Relaxed structures from a DFT study of CC(C)NH2 adsorbed on Co(0001)

They can include metastable forms and reference structures, such as a clean host or a free molecule. Learned potentials proposed many of the starting structures, and made any amorphous part.

A slab (C3Co64H2N, net moment 101.9 μB), relaxed in rev-vdW-DF2 with the first 32 atoms held:
70
Lattice="9.913 0 0 -4.9565 8.5849 0 0 0 22.5" pbc="T T F"
Co 0 1.431 6
Co 2.478 1.431 6
Co 4.957 1.431 6
Co 7.435 1.431 6
Co -1.239 3.577 6
Co 1.239 3.577 6
Co 3.717 3.577 6
Co 6.196 3.577 6
Co -2.478 5.723 6
Co 0 5.723 6
Co 2.478 5.723 6
Co 4.957 5.723 6
Co -3.717 7.87 6
Co -1.239 7.87 6
Co 1.239 7.87 6
Co 3.717 7.87 6
Co 1.239 0.715 8.001
Co 3.717 0.715 8.001
Co 6.196 0.715 8.001
Co 8.674 0.715 8.001
Co 0 2.862 8.001
Co 2.478 2.862 8.001
Co 4.957 2.862 8.001
Co 7.435 2.862 8.001
Co -1.239 5.008 8.001
Co 1.239 5.008 8.001
Co 3.717 5.008 8.001
Co 6.196 5.008 8.001
Co -2.478 7.154 8.001
Co 0 7.154 8.001
Co 2.478 7.154 8.001
Co 4.957 7.154 8.001
Co 2.482 1.415 10.03
Co 4.956 1.431 10.048
Co 7.444 1.428 10.035
Co -1.244 3.573 10.036
Co 1.216 3.59 9.991
Co 3.733 3.582 10.029
Co 6.202 3.584 10.033
Co -2.477 5.723 10.045
Co 0.001 5.729 10.036
Co 4.957 5.715 10.049
Co -3.71 7.873 10.049
Co -1.242 7.861 10.033
Co 1.246 7.863 10.035
Co 3.726 7.865 10.042
Co 0.019 1.422 10.051
Co 2.495 5.711 10.051
Co 2.411 2.901 11.915
Co 3.767 0.683 12.033
Co 6.211 0.707 11.969
Co 8.694 0.711 11.981
Co 5.01 2.835 12.033
Co -0.03 2.87 11.961
Co 7.435 2.852 11.977
Co -1.234 5.005 11.978
Co 1.217 5.029 11.961
Co 6.215 5.015 11.984
Co -2.474 7.134 11.984
Co 2.493 7.139 11.981
Co 0.009 7.159 11.977
Co 4.962 7.151 11.982
Co 1.231 0.697 12.108
Co 3.73 5.024 12.108
C 2.551 1.477 13.212
C 3.714 3.491 13.212
C 2.881 2.629 14.014
N 2.344 2.94 15.221
H 1.544 2.401 15.542
H 2.411 3.902 15.542

A slab (C3Co64H2N, net moment 101.8 μB), relaxed in rev-vdW-DF2 with the first 32 atoms held:
70
Lattice="9.913 0 0 -4.9565 8.5849 0 0 0 22.5" pbc="T T F"
Co 0 1.431 6
Co 2.478 1.431 6
Co 4.957 1.431 6
Co 7.435 1.431 6
Co -1.239 3.577 6
Co 1.239 3.577 6
Co 3.717 3.577 6
Co 6.196 3.577 6
Co -2.478 5.723 6
Co 0 5.723 6
Co 2.478 5.723 6
Co 4.957 5.723 6
Co -3.717 7.87 6
Co -1.239 7.87 6
Co 1.239 7.87 6
Co 3.717 7.87 6
Co 1.239 0.715 8.001
Co 3.717 0.715 8.001
Co 6.196 0.715 8.001
Co 8.674 0.715 8.001
Co 0 2.862 8.001
Co 2.478 2.862 8.001
Co 4.957 2.862 8.001
Co 7.435 2.862 8.001
Co -1.239 5.008 8.001
Co 1.239 5.008 8.001
Co 3.717 5.008 8.001
Co 6.196 5.008 8.001
Co -2.478 7.154 8.001
Co 0 7.154 8.001
Co 2.478 7.154 8.001
Co 4.957 7.154 8.001
Co 0.006 1.415 10.031
Co 2.469 1.422 10.049
Co 4.959 1.428 10.035
Co 7.447 1.433 10.05
Co -1.247 3.581 10.03
Co 1.272 3.59 9.99
Co 3.731 3.575 10.035
Co 6.199 3.585 10.034
Co -2.471 5.717 10.048
Co -0.008 5.71 10.047
Co 2.488 5.73 10.033
Co 4.965 5.723 10.046
Co -1.236 7.864 10.04
Co 1.241 7.866 10.035
Co 3.73 7.862 10.031
Co -3.714 7.873 10.051
Co 0.076 2.904 11.917
Co 3.707 0.709 11.978
Co 6.188 0.708 11.97
Co 8.635 0.682 12.036
Co 7.388 2.835 12.034
Co 2.516 2.868 11.961
Co 4.963 2.853 11.977
Co 1.269 5.031 11.955
Co 3.718 5.005 11.977
Co 6.182 5.016 11.984
Co -0.007 7.139 11.98
Co 4.959 7.135 11.986
Co -2.477 7.152 11.984
Co 2.477 7.161 11.974
Co 1.257 0.699 12.109
Co -1.244 5.028 12.103
C -0.067 1.483 13.213
C -1.23 3.501 13.211
C -0.391 2.643 14.008
N 0.167 2.964 15.204
H 0.974 2.427 15.511
H 0.119 3.934 15.507

A slab (C3Co64H2N, net moment 101.8 μB), relaxed in rev-vdW-DF2 with the first 32 atoms held:
70
Lattice="9.913 0 0 -4.9565 8.5849 0 0 0 22.5" pbc="T T F"
Co 0 1.431 6
Co 2.478 1.431 6
Co 4.957 1.431 6
Co 7.435 1.431 6
Co -1.239 3.577 6
Co 1.239 3.577 6
Co 3.717 3.577 6
Co 6.196 3.577 6
Co -2.478 5.723 6
Co 0 5.723 6
Co 2.478 5.723 6
Co 4.957 5.723 6
Co -3.717 7.87 6
Co -1.239 7.87 6
Co 1.239 7.87 6
Co 3.717 7.87 6
Co 1.239 0.715 8.001
Co 3.717 0.715 8.001
Co 6.196 0.715 8.001
Co 8.674 0.715 8.001
Co 0 2.862 8.001
Co 2.478 2.862 8.001
Co 4.957 2.862 8.001
Co 7.435 2.862 8.001
Co -1.239 5.008 8.001
Co 1.239 5.008 8.001
Co 3.717 5.008 8.001
Co 6.196 5.008 8.001
Co -2.478 7.154 8.001
Co 0 7.154 8.001
Co 2.478 7.154 8.001
Co 4.957 7.154 8.001
Co 0.005 1.428 10.037
Co 2.484 1.42 10.03
Co 4.96 1.434 10.045
Co 7.441 1.425 10.041
Co 6.196 3.539 9.998
Co 1.245 3.575 10.036
Co -2.434 5.739 9.968
Co 2.473 5.721 10.039
Co 4.904 5.764 9.991
Co -1.226 7.87 10.032
Co 1.245 7.872 10.04
Co 3.725 7.871 10.048
Co -1.238 3.59 10.055
Co 3.734 3.572 10.053
Co 0.002 5.721 10.051
Co -3.718 7.847 10.073
Co 6.162 5.032 11.783
Co 1.25 0.718 11.97
Co 3.722 0.722 11.977
Co 6.192 0.719 11.984
Co 8.678 0.725 11.977
Co 2.467 2.846 11.973
Co 7.444 2.834 11.983
Co -0.001 2.864 11.979
Co 1.226 4.998 11.985
Co 2.472 7.134 11.969
Co -2.429 7.172 12.043
Co 0.025 7.16 11.983
Co 4.97 2.869 12.128
Co 3.677 4.945 12.069
Co -1.239 4.977 12.107
Co 4.924 7.209 12.111
C 5.135 4.366 13.245
C -2.62 5.616 13.195
C 5.961 5.445 13.737
N 5.263 6.66 14.134
H -4.042 7.308 14.644
H 4.41 6.459 14.665

A slab (C3Co64H2N, net moment 102 μB), relaxed in rev-vdW-DF2 with the first 32 atoms held:
70
Lattice="9.913 0 0 -4.9565 8.5849 0 0 0 22.5" pbc="T T F"
Co 0 1.431 6
Co 2.478 1.431 6
Co 4.957 1.431 6
Co 7.435 1.431 6
Co -1.239 3.577 6
Co 1.239 3.577 6
Co 3.717 3.577 6
Co 6.196 3.577 6
Co -2.478 5.723 6
Co 0 5.723 6
Co 2.478 5.723 6
Co 4.957 5.723 6
Co -3.717 7.87 6
Co -1.239 7.87 6
Co 1.239 7.87 6
Co 3.717 7.87 6
Co 1.239 0.715 8.001
Co 3.717 0.715 8.001
Co 6.196 0.715 8.001
Co 8.674 0.715 8.001
Co 0 2.862 8.001
Co 2.478 2.862 8.001
Co 4.957 2.862 8.001
Co 7.435 2.862 8.001
Co -1.239 5.008 8.001
Co 1.239 5.008 8.001
Co 3.717 5.008 8.001
Co 6.196 5.008 8.001
Co -2.478 7.154 8.001
Co 0 7.154 8.001
Co 2.478 7.154 8.001
Co 4.957 7.154 8.001
Co 0.005 1.426 10.043
Co 2.483 1.426 10.044
Co 4.933 1.431 10.021
Co 7.467 1.43 10.019
Co -1.227 3.58 10.034
Co 1.243 3.569 10.045
Co 3.714 3.58 10.036
Co 6.2 3.573 10.017
Co -2.47 5.724 10.031
Co 0.013 5.716 10.01
Co 2.477 5.717 10.011
Co 4.959 5.722 10.03
Co -3.712 7.87 10.033
Co 1.244 7.855 10.042
Co -1.234 7.878 10.056
Co 3.722 7.877 10.056
Co 6.2 0.814 11.949
Co 1.243 0.708 11.987
Co -0.002 2.851 11.982
Co 2.484 2.853 11.983
Co 4.944 2.895 11.961
Co 7.453 2.897 11.957
Co -1.226 5.018 11.968
Co 1.244 5.022 11.961
Co 3.714 5.018 11.97
Co 6.199 5.003 11.963
Co -2.49 7.146 11.976
Co -0.032 7.137 12.045
Co 2.514 7.137 12.044
Co 4.974 7.145 11.973
Co 3.719 0.704 12.121
Co 8.682 0.701 12.115
C 0.092 8.543 13.264
C 2.409 8.549 13.264
C 6.208 0.26 14.062
N 6.206 0.896 15.261
H 5.336 1.316 15.578
H 7.07 1.331 15.574

A slab (C3Co64H2N, net moment 102 μB), relaxed in rev-vdW-DF2 with the first 32 atoms held:
70
Lattice="9.913 0 0 -4.9565 8.5849 0 0 0 22.5" pbc="T T F"
Co 0 1.431 6
Co 2.478 1.431 6
Co 4.957 1.431 6
Co 7.435 1.431 6
Co -1.239 3.577 6
Co 1.239 3.577 6
Co 3.717 3.577 6
Co 6.196 3.577 6
Co -2.478 5.723 6
Co 0 5.723 6
Co 2.478 5.723 6
Co 4.957 5.723 6
Co -3.717 7.87 6
Co -1.239 7.87 6
Co 1.239 7.87 6
Co 3.717 7.87 6
Co 1.239 0.715 8.001
Co 3.717 0.715 8.001
Co 6.196 0.715 8.001
Co 8.674 0.715 8.001
Co 0 2.862 8.001
Co 2.478 2.862 8.001
Co 4.957 2.862 8.001
Co 7.435 2.862 8.001
Co -1.239 5.008 8.001
Co 1.239 5.008 8.001
Co 3.717 5.008 8.001
Co 6.196 5.008 8.001
Co -2.478 7.154 8.001
Co 0 7.154 8.001
Co 2.478 7.154 8.001
Co 4.957 7.154 8.001
Co 0.005 1.432 10.033
Co 4.961 1.416 10.042
Co -1.234 3.572 10.043
Co 1.244 3.572 10.044
Co 3.694 3.577 10.021
Co 6.228 3.577 10.018
Co -2.466 5.727 10.034
Co 0.004 5.715 10.045
Co 2.475 5.727 10.036
Co 4.961 5.719 10.017
Co -3.71 7.87 10.031
Co -1.227 7.863 10.01
Co 1.237 7.863 10.012
Co 3.72 7.868 10.031
Co 2.483 1.44 10.056
Co 7.439 1.438 10.056
Co 4.961 2.959 11.948
Co 1.227 0.707 11.976
Co 3.685 0.698 12.046
Co 6.231 0.699 12.045
Co 8.691 0.707 11.973
Co 0.004 2.855 11.987
Co -1.241 4.998 11.982
Co 1.245 4.999 11.982
Co 3.705 5.041 11.961
Co 6.214 5.043 11.957
Co 4.96 7.149 11.963
Co -2.466 7.164 11.969
Co 0.005 7.169 11.961
Co 2.475 7.164 11.971
Co 7.443 2.848 12.114
Co 2.479 2.85 12.12
C 3.809 2.106 13.262
C 6.127 2.113 13.263
C 4.969 2.415 14.059
N 4.965 3.059 15.254
H 4.095 3.485 15.562
H 5.827 3.501 15.56
